Relaxed point defects in CoSi2 (Fm-3m)

Each is one defect in a periodic cell, named by the atoms that it adds and removes. Nearby atoms may have rearranged, and its site needn't be the most stable one. Unless it was free, the lattice is the bulk crystal's, which may come from another functional.

One interstitial Be atom (BeCo27Si54), relaxed in r2SCAN with the lattice free:
82
Lattice="-7.9787 0 7.9787 0 -7.9787 7.9787 15.9575 15.9575 -15.9575" pbc="T T T"
Si 14.631 14.628 -14.629
Si 14.631 11.967 -11.968
Si 11.97 14.628 -11.968
Co 13.298 13.295 -10.642
Si 14.572 9.36 -9.257
Si 11.967 11.964 -9.314
Si 9.362 14.569 -9.257
Si 9.303 9.301 -6.655
Si 11.967 9.303 -6.653
Si 9.305 11.964 -6.653
Co 7.978 7.975 -5.263
Co 13.298 7.975 -5.322
Co 7.978 13.295 -5.322
Si 6.593 6.59 -4.048
Si 9.362 6.59 -4.048
Si 6.593 9.36 -4.048
Si 9.362 9.36 -4.048
Co 7.978 5.375 -2.663
Co 5.378 7.975 -2.663
Be 7.978 7.975 -2.663
Co 10.577 7.975 -2.663
Co 7.978 10.575 -2.663
Si 1.384 1.381 -1.279
Si 3.988 3.986 -1.336
Si 6.652 3.983 -1.338
Si 9.303 3.983 -1.338
Si 3.986 6.649 -1.338
Si 6.593 6.59 -1.279
Si 3.986 9.301 -1.338
Co 7.978 7.975 -0.064
Co 2.67 2.667 0.008
Co 7.978 2.655 -0.004
Co 5.307 5.304 0.008
Co 2.658 7.975 -0.004
Si 1.325 -1.329 1.329
Si -1.327 1.322 1.329
Si 1.325 1.322 1.329
Si 3.988 1.324 1.326
Si 6.652 1.322 1.323
Si 1.327 3.986 1.326
Si 3.988 3.986 1.326
Si 6.65 3.986 1.326
Si 1.325 6.649 1.323
Si 3.988 6.647 1.326
Co 5.307 2.667 2.644
Co 2.67 5.304 2.644
Co 2.658 -0.004 2.656
Co -0.001 2.655 2.656
Si 1.325 -3.99 3.99
Si -1.328 -1.331 3.988
Si 1.326 -1.331 3.988
Si 3.986 -1.329 3.99
Si -3.988 1.322 3.99
Si -1.328 1.323 3.988
Si 1.326 1.323 3.988
Si 3.986 1.322 3.99
Si -1.327 3.983 3.99
Si 1.325 3.983 3.99
Si 3.988 3.986 3.988
Co 2.658 -2.663 5.316
Co -0.001 -0.004 5.316
Co -2.66 2.655 5.316
Co 2.658 2.655 5.316
Si -1.327 -3.99 6.641
Si 1.325 -3.99 6.641
Si -3.988 -1.329 6.641
Si -1.328 -1.331 6.643
Si 1.326 -1.331 6.643
Si -3.988 1.322 6.641
Si -1.328 1.323 6.643
Si 1.326 1.323 6.643
Co -2.672 -5.311 7.987
Co -5.308 -2.675 7.987
Co -0.001 -2.663 7.975
Co -2.66 -0.004 7.975
Si -3.99 -3.993 9.305
Si -1.329 -3.993 9.305
Si -3.99 -1.331 9.305
Si -1.327 -1.329 9.302
Co -5.308 -5.311 10.623
Co -2.672 -2.675 10.623
Si -3.99 -3.993 11.967

One interstitial B atom (BCo27Si54), relaxed in r2SCAN with the lattice free:
82
Lattice="7.9751 0 -7.9963 -7.9751 -7.9751 0 -15.9502 15.9503 15.9927" pbc="T T T"
Co 2.66 -2.658 -5.369
Si -1.322 -3.988 -4.03
Si 1.332 -1.331 -4.042
Si 3.99 1.324 -4.03
Co -2.66 -5.313 -2.686
Co 0.002 -2.639 -2.688
Co 2.641 -0.001 -2.688
Si -3.985 -3.988 -1.368
Si -3.996 -1.325 -1.373
Si -1.31 -1.313 -1.356
Si -1.31 1.312 -1.356
Si 1.315 1.312 -1.356
Si 1.327 3.998 -1.373
Si -6.636 -1.337 -1.339
B 0.002 -0.001 -0.152
Co -5.324 -5.327 -0.062
Co -2.647 -2.65 -0.062
Co -2.647 2.648 -0.062
Co -5.306 -0.001 -0.024
Co 0.002 5.307 -0.024
Si -6.647 -3.966 1.307
Si -6.65 -1.324 1.305
Si -4.007 -1.326 1.307
Si -6.65 1.323 1.305
Si -4.007 1.325 1.307
Si -1.475 1.477 1.313
Si -3.985 3.987 1.277
Si -1.323 4.009 1.307
Si -1.321 6.652 1.305
Co -7.973 -0.001 2.64
Co -5.316 2.657 2.628
Co -2.655 5.317 2.628
Si -9.303 -1.331 3.955
Si -9.303 1.33 3.955
Si -6.643 1.33 3.955
Si -9.297 3.987 3.966
Si -6.649 3.987 3.966
Si -3.985 3.987 3.963
Si -9.317 6.63 4.041
Si -6.628 6.63 4.041
Si -3.985 6.65 3.966
Si -6.628 9.319 4.041
Si -3.985 9.299 3.966
Co -10.611 -0.001 5.308
Co -7.973 2.638 5.308
Co -10.635 5.312 5.31
Co -5.31 5.312 5.31
Co -7.973 7.975 5.343
Co -5.31 10.637 5.31
Si -11.971 1.324 6.623
Si -11.96 3.987 6.628
Si -9.297 3.998 6.623
Si -11.949 6.65 6.623
Si -6.648 11.951 6.623
Si -14.612 1.336 6.657
Si -9.309 6.638 6.657
Si -9.309 9.311 6.657
Co -13.299 5.326 7.934
Co -10.64 7.975 7.972
Co -7.973 10.642 7.972
Si -14.622 3.965 9.303
Si -14.47 6.497 9.309
Si -11.938 6.649 9.303
Si -11.938 9.3 9.303
Si -9.296 9.298 9.301
Si -14.47 9.452 9.309
Si -9.298 11.94 9.303
Si -11.96 11.962 9.273
Si -9.45 14.472 9.309
Co -15.948 7.975 9.994
Co -15.948 5.391 10.634
Co -18.531 7.975 10.634
Co -13.364 7.975 10.634
Co -15.948 10.558 10.634
Co -10.63 10.632 10.624
Si -17.292 9.319 12.037
Si -14.624 11.962 11.963
Si -11.96 11.962 11.959
Si -11.961 14.626 11.963
Si -19.924 9.299 14.619
Si -17.272 11.951 14.619
Si -14.636 14.638 14.637

One interstitial O atom (Co27OSi54), relaxed in r2SCAN with the lattice free:
82
Lattice="-8.0366 0.0143 7.9775 0 -7.9632 7.9631 -16.0733 15.9836 15.9838" pbc="T T T"
Si -1.339 -1.312 3.965
Co -2.661 -2.647 5.293
Si -1.339 -3.975 6.629
Si -3.914 -1.31 6.631
Si -6.667 1.383 6.643
Co -5.346 -2.643 7.963
Co -8.043 0.09 8.031
Si -1.348 -6.614 9.29
Si -4.022 -3.973 9.294
Si -6.667 -1.298 9.324
Si -6.701 1.364 9.305
Si -6.703 4.012 9.3
Co -8.043 2.686 10.627
Si -4.022 -6.61 11.931
Si -6.716 -3.962 11.942
Si -4.041 -3.965 11.939
Si -6.71 -1.298 11.943
Si -9.384 4.008 11.949
Si -9.419 6.669 11.929
Si -9.382 1.359 11.953
Si -6.703 1.36 11.953
Co -5.346 -7.941 13.261
Co -5.387 -2.633 13.271
Co -8.043 0.035 13.277
Co -10.728 2.688 13.279
Co -10.739 8.014 13.29
Si -6.71 -3.961 14.606
Si -9.363 -1.296 14.608
Si -6.723 -1.296 14.608
Si -12.048 1.369 14.616
Si -9.375 1.369 14.61
Si -12.073 4.017 14.615
Si -9.419 3.988 14.61
Si -12.171 6.682 14.623
Si -12.073 9.346 14.63
Si -14.703 11.966 14.624
Co -8.043 -2.627 15.939
Co -10.698 0.041 15.945
Co -13.393 2.698 15.951
Co -10.739 5.349 15.955
Co -13.424 8.019 15.96
Si -9.382 -3.951 17.264
Si -12.048 -1.289 17.273
Si -9.375 -1.294 17.273
Si -12.044 1.373 17.277
Si -12.064 4.018 17.286
Si -14.747 6.683 17.288
Si -12.073 6.689 17.287
Si -14.752 9.348 17.289
Si -14.742 12.007 17.289
Co -10.728 -2.625 18.592
Co -13.393 0.047 18.602
Co -13.393 5.353 18.606
Co -16.079 8.013 18.631
Co -18.738 10.677 18.618
Co -16.079 13.342 18.606
Si -12.073 -1.289 19.921
Si -12.064 1.382 19.922
Si -14.738 4.022 19.926
Si -14.703 6.683 19.907
Si -17.417 9.348 19.948
Si -14.742 9.348 19.948
Si -17.406 12.007 19.948
Co -16.079 5.295 21.199
Co -13.393 2.702 21.257
Co -16.079 10.665 21.283
Si -14.747 1.383 22.587
Si -17.735 6.696 22.6
O -16.079 6.696 22.6
Si -17.455 9.389 22.613
Si -20.085 12.009 22.607
Si -22.46 14.673 22.614
Co -16.079 2.727 23.917
Co -18.765 10.69 23.943
Si -17.406 1.385 25.252
Si -17.417 4.044 25.252
Si -17.455 6.708 25.293
Si -20.114 9.365 25.269
Co -18.765 8.039 26.594
Co -21.457 10.692 26.596
Si -20.081 4.041 27.908
Si -20.085 6.703 27.913

One interstitial Al atom (AlCo27Si54), relaxed in r2SCAN with the lattice free:
82
Lattice="-7.9962 0 7.9962 0 -7.9962 7.9962 15.9925 15.9924 -15.9925" pbc="T T T"
Si 14.665 14.662 -14.655
Si 14.665 12.001 -11.994
Si 12.004 14.662 -11.994
Co 13.329 13.326 -10.665
Si 11.996 11.993 -9.335
Si 14.569 9.42 -9.24
Si 9.423 14.566 -9.24
Si 9.327 9.324 -6.675
Si 11.996 9.326 -6.667
Si 6.667 11.993 -6.667
Si 9.329 11.993 -6.667
Co 7.998 7.995 -5.267
Co 13.329 7.995 -5.334
Co 7.998 13.326 -5.334
Si 6.572 6.57 -4.094
Si 9.423 6.57 -4.094
Si 6.572 9.42 -4.094
Si 9.423 9.42 -4.094
Si 4 11.993 -4
Co 7.998 5.397 -2.669
Co 5.4 7.995 -2.669
Al 7.998 7.995 -2.669
Co 10.596 7.995 -2.669
Co 7.998 10.593 -2.669
Si 4 3.997 -1.338
Si 6.669 3.989 -1.34
Si 9.327 3.989 -1.34
Si 3.991 6.666 -1.34
Si 3.991 9.324 -1.34
Si 1.427 1.424 -1.244
Si 6.572 6.57 -1.244
Co 7.998 7.995 -0.071
Co 2.688 2.685 0.017
Co 7.998 2.664 -0.004
Co 5.311 5.308 0.017
Co 2.667 7.995 -0.004
Si 1.33 -1.33 1.337
Si -1.327 1.328 1.337
Si 1.33 1.328 1.337
Si 4 1.329 1.329
Si 6.669 1.328 1.321
Si -1.329 3.997 1.329
Si 1.332 3.997 1.329
Si 4 3.997 1.329
Si 1.33 6.666 1.321
Si 4 6.664 1.329
Co 5.311 2.685 2.641
Co 2.688 5.308 2.641
Co 2.667 -0.001 2.662
Co 0.002 2.664 2.662
Si 1.33 -3.991 3.998
Si -1.327 -1.33 3.998
Si 1.33 -1.33 3.998
Si 3.991 -1.33 3.998
Si -3.988 1.328 3.998
Si -1.327 1.327 3.998
Si 1.33 1.327 3.998
Si 3.991 1.328 3.998
Si -3.997 3.997 3.996
Si -1.327 3.989 3.998
Si 1.33 3.989 3.998
Co 2.667 -2.667 5.327
Co 0.002 -0.001 5.327
Co -2.664 2.664 5.327
Co 2.667 2.664 5.327
Si -1.327 -3.991 6.656
Si 1.33 -3.991 6.656
Si -3.988 -1.33 6.656
Si -1.327 -1.33 6.656
Si 1.33 -1.33 6.656
Si -3.988 1.328 6.656
Si -1.327 1.327 6.656
Si 1.33 1.327 6.656
Co -2.685 -5.311 8.014
Co -5.308 -2.688 8.014
Co 0.002 -2.667 7.993
Co -2.664 -0.001 7.993
Si -3.997 -3.999 9.325
Si -3.997 -1.332 9.325
Si -1.327 -1.33 9.317
Co -5.308 -5.311 10.637
Co -2.685 -2.688 10.637

One interstitial C atom (CCo27Si54), relaxed in r2SCAN with the lattice free:
82
Lattice="-8.1185 0.0044 7.9406 0 -7.9361 7.9361 -16.2371 15.8899 15.89" pbc="T T T"
Si -1.351 -1.331 3.962
Si -4.012 1.328 3.953
Co -5.314 -0.021 5.272
Si -1.403 -3.953 6.641
Si -4.011 -1.341 6.621
Si -6.358 1.322 6.615
Si -6.712 3.987 6.645
Co -5.423 -2.627 7.94
Co -8.117 5.253 7.944
Si -6.79 -1.305 9.243
Si -1.403 -6.589 9.276
Si -4.098 -3.948 9.282
Si -6.712 1.352 9.281
Si -9.448 6.604 9.279
Co -8.117 2.651 10.546
Co -5.423 -5.289 10.603
Co -5.423 -0.003 10.564
Si -6.79 -3.987 11.924
Si -6.765 -1.327 11.903
Si -9.454 1.324 11.893
Si -6.779 1.324 11.893
Si -12.168 3.97 11.912
Si -9.448 3.985 11.897
Si -9.504 6.624 11.918
Co -5.423 -2.665 13.227
Co -8.117 -0.005 13.224
Co -10.78 2.663 13.219
Co -10.92 7.924 13.217
Si -9.454 -1.336 14.553
Si -6.779 -1.336 14.553
Si -12.021 1.327 14.556
Si -9.44 1.327 14.556
Si -12.13 3.989 14.55
Si -12.222 6.604 14.566
Si -12.332 9.267 14.56
Co -10.78 -0.01 15.893
Co -13.432 2.67 15.9
Co -13.573 7.93 15.897
Co -16.235 10.599 15.892
Si -9.504 -3.971 17.194
Si -12.168 -1.317 17.2
Si -12.13 1.321 17.219
Si -14.849 3.969 17.199
Si -12.136 3.997 17.227
Si -14.904 6.608 17.219
Si -12.184 6.623 17.204
Si -17.573 9.27 17.223
Si -14.898 9.27 17.223
Si -17.588 11.92 17.214
Si -17.563 14.58 17.192
Co -10.824 -2.642 18.524
Co -13.529 5.299 18.529
Co -16.235 13.24 18.533
Co -16.235 7.943 18.57
Co -18.93 10.596 18.552
Si -12.216 -1.34 19.826
Si -12.222 1.337 19.834
Si -14.904 3.99 19.838
Si -17.64 9.242 19.836
Si -20.255 14.542 19.835
Si -12.184 3.975 19.853
Si -14.849 6.629 19.858
Si -17.563 11.899 19.874
Co -13.573 2.668 21.16
Co -16.235 5.341 21.172
Co -16.235 10.558 21.215
Co -18.93 13.22 21.176
Si -14.912 1.331 22.497
Si -17.573 3.994 22.5
Si -14.898 3.994 22.5
Si -17.64 6.606 22.472
Si -17.995 9.271 22.501
C -16.235 9.271 22.501
Si -20.341 11.934 22.495
Si -22.949 14.547 22.476
Co -18.93 5.323 23.826
Co -16.235 7.985 23.787
Co -19.038 10.615 23.845
Si -20.341 9.266 25.164
Si -23.002 11.925 25.154
Co -18.93 7.947 26.45
Si -22.949 9.246 27.776
